Relaxed structures: Fd-3m Gd2Ti2O7(110) on Ama2 Sr2GeSe4(010)

1 cell of Gd2Ti2O7(110) on 1 of Sr2GeSe4(010), with [1-10] along [001]; the film is strained by +3.8% and +1.6% in the plane and −1.8% along its normal. The learned potential PET-MAD placed the film on the substrate, for up to three pairs of terminations. DFT then relaxed up to 6 Å on each side of the interface, with the rest of the substrate held and the rest of the film rigid, and the same atoms of each slab alone.

The interface (24 Gd, 8 Ge, 84 O, 32 Se, 16 Sr and 24 Ti atoms), relaxed in r2SCAN+rVV10:
188
Lattice="7.4389 0 0 0 10.2944 0 0 0 56" pbc="T T F"
Sr 0.286 0.104 7.017
Se 5.981 2.559 7.134
Se 1.189 7.544 7.092
Sr 3.903 7.481 8.533
Se 2.924 4.494 8.632
Se 2.708 0.74 8.679
Ge 4.27 2.562 8.728
Ge 0.185 7.567 9.25
Se 6.202 9.454 9.351
Se 6.27 5.707 9.501
Sr 0.462 3.074 9.665
Se 5.234 2.413 10.897
Se 1.916 7.646 10.898
Sr 3.89 5.057 11.706
Sr 3.647 10.262 11.665
Se 1.979 2.574 12.401
Se 5.119 7.721 12.463
Sr 0.406 7.721 13.68
Se 6.375 0.625 13.965
Ge 0.275 2.574 14.048
Se 6.375 4.522 13.965
Se 2.655 5.773 14.644
Ge 3.994 7.721 14.56
Se 2.655 9.669 14.644
Sr 4.126 2.574 14.928
Se 1.399 2.574 16.145
Se 5.699 7.721 16.208
Sr 0.002 0 16.944
Sr 0.002 5.147 16.944
Se 5.699 2.574 17.681
Se 1.399 7.721 17.743
Sr 4.126 7.721 18.96
Se 2.655 0.625 19.244
Se 2.655 4.522 19.244
Ge 3.994 2.574 19.328
Ge 0.275 7.721 19.84
Se 6.375 5.773 19.924
Se 6.375 9.669 19.924
Sr 0.406 2.574 20.208
Se 5.119 2.574 21.425
Se 1.979 7.721 21.488
Sr 3.888 10.176 22.047
Sr 3.594 5.129 22.232
Se 1.859 2.543 23.041
Se 5.258 7.561 23.203
Se 6.287 0.51 24.321
Ge 0.124 2.445 24.672
Se 6.11 4.317 24.77
Se 2.588 9.7 24.836
Ge 3.727 7.619 24.963
Se 2.29 5.814 25.068
Sr 0.079 8.118 25.28
Sr 4.006 2.182 25.424
Se 1.308 2.51 26.783
Se 4.956 7.693 27.022
O 0.178 9.864 27.256
O 4.451 0.801 27.567
Sr 7.117 5.103 27.569
Gd 2.412 9.846 27.754
O 0.816 7.289 28.026
Ti 6.029 10.074 27.985
O 6.347 0.894 29.422
O 6.219 3.571 29.352
O 2.973 8.492 29.443
O 2.415 0.939 29.512
O 2.482 3.875 29.523
O 6.063 8.813 29.452
Gd 4.363 2.219 29.579
O 6.134 6.369 29.614
Ti 0.247 7.426 29.67
Gd 0.665 2.322 29.75
Ti 4.497 7.576 29.88
O 0.999 6.113 30.844
O 3.946 6.115 30.92
O 0.554 8.778 31.014
Ti 2.406 4.764 31.097
Gd 6.063 4.738 31.22
Ti 6.322 9.954 31.202
Gd 2.64 9.933 31.306
O 4.648 8.611 31.395
O 4.751 0.937 31.501
O 0.229 0.997 31.624
O 4.04 3.526 31.591
O 0.956 3.564 31.647
O 2.495 1.399 33.027
Ti 4.482 2.273 33.041
O 2.487 5.546 33.038
O 6.179 6.121 33.014
O 6.411 9.318 32.992
Ti 0.755 2.168 33.092
O 6.195 3.014 33.072
Gd 4.17 7.161 33.126
Gd 0.583 7.412 33.066
O 2.456 8.579 33.097
O 0.278 0.927 34.468
O 4.726 0.927 34.469
O 1.004 3.502 34.468
O 3.998 3.499 34.47
Ti 2.503 4.786 34.797
Gd 6.221 4.786 34.795
Gd 2.501 9.935 34.793
Ti 6.221 9.935 34.794
O 1.008 6.073 35.122
O 3.998 6.072 35.122
O 0.28 8.648 35.119
O 4.722 8.65 35.12
O 6.223 0.452 36.554
O 2.502 0.968 36.554
Gd 0.642 2.213 36.553
Gd 4.363 2.211 36.555
O 6.222 3.458 36.553
O 2.5 3.971 36.554
O 6.221 6.514 36.552
Ti 0.642 7.361 36.553
Ti 4.36 7.362 36.553
O 2.502 8.208 36.554
O 1.007 6.074 37.986
O 3.998 6.074 37.985
O 0.279 8.646 37.988
O 4.723 8.649 37.986
Ti 2.501 4.788 38.311
Gd 6.221 4.788 38.31
Gd 2.501 9.933 38.313
Ti 6.223 9.933 38.315
O 0.279 0.925 38.64
O 4.727 0.926 38.639
O 1.002 3.503 38.638
O 3.999 3.501 38.637
O 2.502 1.367 40.069
Ti 0.641 2.215 40.071
Ti 4.362 2.214 40.07
O 6.221 3.06 40.071
O 2.504 5.599 40.072
O 6.221 6.115 40.071
Gd 0.644 7.358 40.072
Gd 4.361 7.36 40.071
O 2.502 8.605 40.07
O 6.22 9.119 40.071
O 0.278 0.927 41.503
O 4.726 0.927 41.504
O 1.004 3.502 41.503
O 3.998 3.499 41.505
Ti 2.503 4.786 41.832
Gd 6.221 4.786 41.83
Gd 2.501 9.935 41.828
Ti 6.221 9.935 41.829
O 1.008 6.073 42.157
O 3.998 6.072 42.157
O 0.28 8.648 42.154
O 4.722 8.65 42.155
Gd 0.72 2.213 43.441
O 6.259 3.37 43.5
O 2.425 3.957 43.547
O 2.493 8.144 43.518
O 6.25 0.399 43.617
Gd 4.554 1.938 43.611
O 6.175 6.449 43.57
Ti 4.497 7.369 43.556
Ti 0.79 7.469 43.551
O 2.531 0.898 43.657
O 0.979 6.047 44.983
O 3.943 6.064 44.961
O 0.232 8.581 45.013
O 4.709 8.596 45.019
Ti 2.476 4.904 45.128
Gd 6.223 4.755 45.209
O 0.922 3.476 45.506
O 4.103 3.517 45.47
Ti 6.22 9.732 45.66
Gd 2.518 10.041 45.658
O 4.756 0.83 45.864
O 0.275 0.722 46.046
Ti 0.761 2.343 46.925
Ti 4.296 2.458 46.924
O 2.547 1.639 46.954
O 6.239 2.954 47.016
O 2.497 5.44 46.957
Gd 0.606 7.247 47.025
Gd 4.286 7.223 47.035
O 2.458 8.399 47.027
O 6.171 5.867 47.057
O 6.179 8.727 47.182
O 0.932 3.295 48.515
O 4.072 3.494 48.459
Gd 6.425 4.45 48.634
Ti 2.507 4.964 48.681
O 0.845 5.861 48.945
O 3.828 6.099 49.046

The strained slab of Fd-3m Gd2Ti2O7(110) alone (24 Gd, 84 O and 24 Ti atoms), relaxed in r2SCAN+rVV10:
132
Lattice="7.4389 0 0 0 10.2944 0 0 0 34.56" pbc="T T F"
O 0.132 0.903 6.494
O 4.574 0.718 6.569
Gd 2.629 9.593 6.861
Ti 6.204 10.114 6.877
O 4.625 8.47 7.067
O 0.275 8.62 7.12
O 2.437 0.73 8.446
O 2.45 3.607 8.405
Gd 0.552 2.097 8.507
Gd 4.323 2.093 8.512
O 6.161 3.297 8.464
O 2.47 8.113 8.53
O 6.182 0.358 8.6
O 6.209 6.79 8.64
Ti 4.433 7.523 8.643
Ti 0.525 7.591 8.641
O 3.941 5.927 9.597
O 1.008 5.991 9.724
Ti 2.467 4.603 9.934
Gd 6.129 4.882 9.936
O 4.616 8.672 10.042
O 0.325 8.676 10.074
Gd 2.432 9.94 10.344
Ti 6.163 10.067 10.431
O 0.229 0.92 10.594
O 4.675 0.929 10.589
O 0.979 3.459 10.569
O 3.973 3.481 10.559
O 6.208 6.055 11.924
O 2.436 1.356 12.009
Ti 0.739 2.237 12.026
Ti 4.467 2.33 12.031
O 2.502 5.551 11.979
Gd 0.782 7.099 11.96
O 6.125 9.141 12.026
O 6.186 2.983 12.056
Gd 4.377 7.345 12.11
O 2.492 8.534 12.054
O 0.249 0.935 13.437
O 4.697 0.935 13.438
O 0.975 3.51 13.437
O 3.969 3.507 13.439
Ti 2.474 4.794 13.766
Gd 6.192 4.794 13.764
Gd 2.472 9.943 13.762
Ti 6.192 9.943 13.762
O 0.979 6.081 14.091
O 3.969 6.08 14.091
O 0.251 8.656 14.088
O 4.693 8.658 14.089
O 6.194 0.46 15.523
O 2.473 0.976 15.523
Gd 0.613 2.221 15.523
Gd 4.334 2.219 15.524
O 6.193 3.466 15.522
O 2.471 3.979 15.523
O 6.192 6.522 15.521
Ti 0.613 7.369 15.522
Ti 4.331 7.37 15.522
O 2.473 8.216 15.523
O 0.978 6.082 16.955
O 3.969 6.082 16.954
O 0.25 8.654 16.957
O 4.694 8.657 16.955
Ti 2.472 4.796 17.28
Gd 6.192 4.796 17.279
Gd 2.472 9.941 17.282
Ti 6.194 9.941 17.284
O 0.25 0.933 17.609
O 4.698 0.934 17.608
O 0.973 3.511 17.607
O 3.97 3.509 17.606
O 2.473 1.375 19.038
Ti 0.612 2.223 19.04
Ti 4.333 2.222 19.039
O 6.192 3.068 19.04
O 2.475 5.607 19.041
O 6.193 6.123 19.04
Gd 0.615 7.366 19.041
Gd 4.332 7.368 19.04
O 2.474 8.613 19.039
O 6.191 9.127 19.04
O 0.249 0.935 20.472
O 4.697 0.935 20.473
O 0.975 3.51 20.472
O 3.969 3.507 20.474
Ti 2.474 4.794 20.801
Gd 6.192 4.794 20.799
Gd 2.472 9.943 20.797
Ti 6.192 9.943 20.798
O 0.979 6.081 21.126
O 3.969 6.08 21.126
O 0.251 8.656 21.123
O 4.693 8.658 21.124
Gd 0.691 2.221 22.41
O 6.23 3.378 22.469
O 2.396 3.965 22.516
O 6.146 6.457 22.539
Ti 4.468 7.377 22.525
Ti 0.761 7.477 22.52
O 2.464 8.152 22.486
O 6.221 0.407 22.586
O 2.502 0.906 22.626
Gd 4.525 1.946 22.579
O 3.914 6.072 23.93
O 0.95 6.055 23.952
O 0.203 8.589 23.982
O 4.68 8.604 23.987
Ti 2.447 4.911 24.097
Gd 6.194 4.762 24.178
O 4.074 3.525 24.439
O 0.893 3.484 24.475
Ti 6.191 9.74 24.629
Gd 2.489 10.049 24.627
O 4.727 0.838 24.833
O 0.246 0.73 25.015
O 2.518 1.647 25.922
Ti 0.732 2.351 25.894
Ti 4.267 2.466 25.893
O 2.468 5.447 25.926
O 6.211 2.962 25.985
O 6.142 5.875 26.026
Gd 4.257 7.23 26.004
Gd 0.577 7.254 25.994
O 2.429 8.407 25.996
O 6.15 8.735 26.151
O 4.043 3.502 27.428
O 0.903 3.303 27.484
Gd 6.396 4.458 27.603
Ti 2.478 4.972 27.65
O 0.816 5.869 27.914
O 3.799 6.107 28.015
